Relaxed surfaces of LuV17B36 (P6/mmm)

Miller indices refer to the conventional cell with roughly a = 5.2 Å, c = 18.4 Å. A slab's termination, or an adsorbate's site, needn't be the most stable one. Unless it was free, the lattice is the bulk crystal's, which may come from another functional.

A (0001) slab (72 B, 2 Lu and 34 V atoms), relaxed in r2SCAN:
108
Lattice="5.1898 0 0 0 8.9891 0 0 0 33.5667" pbc="T T F"
Lu 0 8.975 7.416
V 0 6.07 7.96
V 2.595 7.417 7.972
B 1.739 0.044 9.204
B 3.451 0.044 9.204
B 0.857 1.528 9.221
B 4.333 1.528 9.221
B 0.858 4.459 9.2
B 4.332 4.459 9.2
B 1.734 5.94 9.223
B 3.456 5.94 9.223
B 1.745 2.998 9.252
B 3.445 2.998 9.252
B 0.872 7.509 9.28
B 4.318 7.509 9.28
V 0 0.004 10.793
V 2.595 1.516 10.783
V 0 2.996 10.77
V 2.595 4.476 10.804
V 0 5.986 10.815
V 2.595 7.499 10.82
B 0.867 1.498 12.258
B 4.323 1.498 12.258
B 1.728 2.996 12.261
B 3.462 2.996 12.261
B 0.865 4.496 12.26
B 4.325 4.496 12.26
B 1.732 5.996 12.263
B 3.458 5.996 12.263
B 0.864 7.489 12.272
B 4.326 7.489 12.272
B 1.731 8.987 12.258
B 3.459 8.987 12.258
V 0 0.003 13.779
V 2.595 1.494 13.776
V 0 2.998 13.774
V 2.595 4.497 13.777
V 0 5.991 13.788
V 2.595 7.491 13.791
B 1.73 0 15.276
B 3.46 0 15.276
B 0.866 1.498 15.272
B 4.324 1.498 15.272
B 1.73 2.996 15.273
B 3.46 2.996 15.273
B 0.865 4.493 15.276
B 4.325 4.493 15.276
B 1.73 5.991 15.279
B 3.46 5.991 15.279
B 0.865 7.491 15.28
B 4.325 7.491 15.28
V 0 0 16.782
V 2.595 1.497 16.783
V 0 2.995 16.784
V 2.595 4.495 16.785
V 0 5.992 16.784
V 2.595 7.49 16.783
B 0.865 1.497 18.288
B 4.325 1.497 18.288
B 1.73 2.996 18.287
B 3.459 2.996 18.287
B 0.865 4.494 18.291
B 4.324 4.494 18.291
B 1.729 5.993 18.294
B 3.46 5.993 18.294
B 0.865 7.491 18.294
B 4.325 7.491 18.294
B 1.73 8.988 18.291
B 3.46 8.988 18.291
V 0 0.002 19.789
V 2.595 1.496 19.779
V 0 2.996 19.775
V 2.595 4.498 19.788
V 0 5.989 19.791
V 2.595 7.492 19.793
B 1.73 0.002 21.307
B 3.46 0.002 21.307
B 0.863 1.502 21.304
B 4.326 1.502 21.304
B 1.731 2.995 21.295
B 3.459 2.995 21.295
B 0.864 4.492 21.308
B 4.326 4.492 21.308
B 1.728 5.993 21.309
B 3.462 5.993 21.309
B 0.867 7.491 21.306
B 4.323 7.491 21.306
V 0 3.004 22.747
V 2.595 1.491 22.752
V 2.595 4.499 22.774
V 0 6.011 22.784
V 2.595 7.49 22.797
V 0 8.971 22.763
B 0.861 1.446 24.344
B 4.328 1.446 24.344
B 1.723 3.015 24.287
B 3.467 3.015 24.287
B 1.738 6.023 24.346
B 3.452 6.023 24.346
B 0.85 7.492 24.315
B 4.34 7.492 24.315
B 0.856 4.538 24.363
B 4.334 4.538 24.363
B 1.737 8.954 24.367
B 3.453 8.954 24.367
V 2.595 1.575 25.607
V 0 2.922 25.595
Lu 2.595 4.481 26.151

A (10-13) slab (108 B, 3 Lu and 51 V atoms), relaxed in r2SCAN with the first 63 atoms held:
162
Lattice="5.1898 0 0 2.5949 22.7525 0 0 0 25.8799" pbc="T T F"
V 5.19 4.479 10.967
Lu 2.595 12.098 10.993
V 5.19 19.718 11.019
B 1.722 9.881 11.24
B 3.468 9.881 11.24
B 0.865 2.378 11.283
B 4.325 2.378 11.283
B 4.325 17.622 11.337
B 6.055 17.622 11.337
V 2.595 7.771 11.529
V 5.19 0.278 11.597
V 5.19 15.538 11.664
B 1.729 5.687 11.856
B 3.46 5.687 11.856
B 3.459 20.93 11.911
B 6.92 20.93 11.911
B 4.342 13.419 11.965
B 6.038 13.419 11.965
V 2.595 3.59 12.174
V 5.19 11.21 12.2
V 2.595 18.831 12.227
B 4.316 9.011 12.424
B 6.063 9.011 12.424
B 1.73 1.491 12.488
B 3.46 1.491 12.488
B 3.46 16.734 12.544
B 6.92 16.734 12.544
V 5.19 6.894 12.744
V 5.19 22.143 12.804
V 2.595 14.639 12.863
B 0.865 4.799 13.063
B 4.325 4.799 13.063
B 4.325 20.042 13.119
B 6.055 20.042 13.119
B 1.722 12.522 13.184
B 3.468 12.522 13.184
V 5.19 2.702 13.38
V 2.595 10.323 13.407
V 5.19 17.943 13.434
B 1.747 8.114 13.642
B 3.443 8.114 13.642
B 0.864 0.603 13.696
B 4.325 0.603 13.696
B 4.324 15.846 13.751
B 6.055 15.846 13.751
V 2.595 5.995 13.943
V 2.595 21.255 14.01
V 5.19 13.762 14.078
B 1.73 3.911 14.27
B 3.46 3.911 14.27
B 3.46 19.155 14.325
B 6.919 19.155 14.325
B 4.316 11.652 14.367
B 6.063 11.652 14.367
V 2.595 1.815 14.588
Lu 5.19 9.435 14.614
V 2.595 17.054 14.64
B 0.873 7.218 14.861
B 4.316 7.218 14.861
B 4.325 22.467 14.903
B 6.055 22.467 14.903
B 1.73 14.958 14.957
B 3.46 14.958 14.957
B 1.797 4.998 7.736
B 3.393 4.998 7.736
B 4.399 12.617 7.754
B 5.981 12.617 7.754
B 3.393 20.241 7.795
B 6.987 20.241 7.795
V 5.19 10.455 8.131
V 2.595 2.894 8.181
V 2.595 18.132 8.229
B 1.766 0.854 8.312
B 3.424 0.854 8.312
B 4.361 8.401 8.256
B 6.019 8.401 8.256
B 3.424 16.095 8.353
B 6.956 16.095 8.353
V 5.19 6.213 8.629
B 0.851 4.06 8.711
B 4.339 4.06 8.711
B 1.734 11.649 8.682
B 3.456 11.649 8.682
V 2.595 13.913 8.694
V 5.19 21.443 8.692
B 4.339 19.295 8.763
B 6.041 19.295 8.763
V 5.19 1.997 9.239
V 2.595 9.524 9.183
B 1.74 7.441 9.303
B 3.45 7.441 9.303
V 5.19 17.242 9.292
B 4.337 15.145 9.401
B 6.042 15.145 9.401
B 3.449 22.665 9.368
B 6.93 22.665 9.368
V 2.595 5.367 9.81
V 5.19 13.033 9.855
V 2.595 20.602 9.869
B 4.337 10.784 10.043
B 6.043 10.784 10.043
B 1.718 3.266 10.087
B 3.472 3.266 10.087
B 3.472 18.504 10.138
B 6.907 18.504 10.138
V 5.19 8.664 10.391
V 2.595 1.163 10.451
V 2.595 16.416 10.494
B 0.871 6.571 10.618
B 4.318 6.571 10.618
B 1.713 14.318 10.712
B 3.477 14.318 10.712
B 4.319 21.808 10.676
B 6.06 21.808 10.676
V 5.19 5.114 15.173
V 5.19 20.358 15.215
V 2.595 12.864 15.278
B 0.876 3.012 15.472
B 4.314 3.012 15.472
B 4.314 18.26 15.531
B 6.066 18.26 15.531
B 1.743 10.749 15.57
B 3.447 10.749 15.57
V 5.19 0.919 15.736
V 2.595 8.493 15.769
V 5.19 16.167 15.79
B 1.73 6.362 16.116
B 3.46 6.362 16.116
B 3.469 21.565 16.101
B 6.911 21.565 16.101
B 4.316 14.055 16.161
B 6.064 14.055 16.161
V 2.595 4.253 16.322
V 5.19 11.98 16.438
V 2.595 19.495 16.385
B 1.74 2.2 16.818
B 3.45 2.2 16.818
V 2.595 0.075 16.933
V 5.19 7.652 16.935
B 4.324 9.898 16.913
B 6.056 9.898 16.913
B 3.452 17.445 16.877
B 6.928 17.445 16.877
V 2.595 15.317 16.992
B 0.836 5.427 17.276
B 4.354 5.427 17.276
V 5.19 3.349 17.386
B 1.735 13.191 17.429
B 3.454 13.191 17.429
V 5.19 18.613 17.448
B 4.329 20.715 17.375
B 6.05 20.715 17.375
V 2.595 11.065 17.497
B 0.832 1.225 17.859
B 4.358 1.225 17.859
B 1.764 8.901 17.899
B 3.426 8.901 17.899
B 4.358 16.462 17.915
B 6.022 16.462 17.915
V 2.595 22.02 17.997
V 5.19 14.506 18.056
Lu 2.595 6.702 18.458
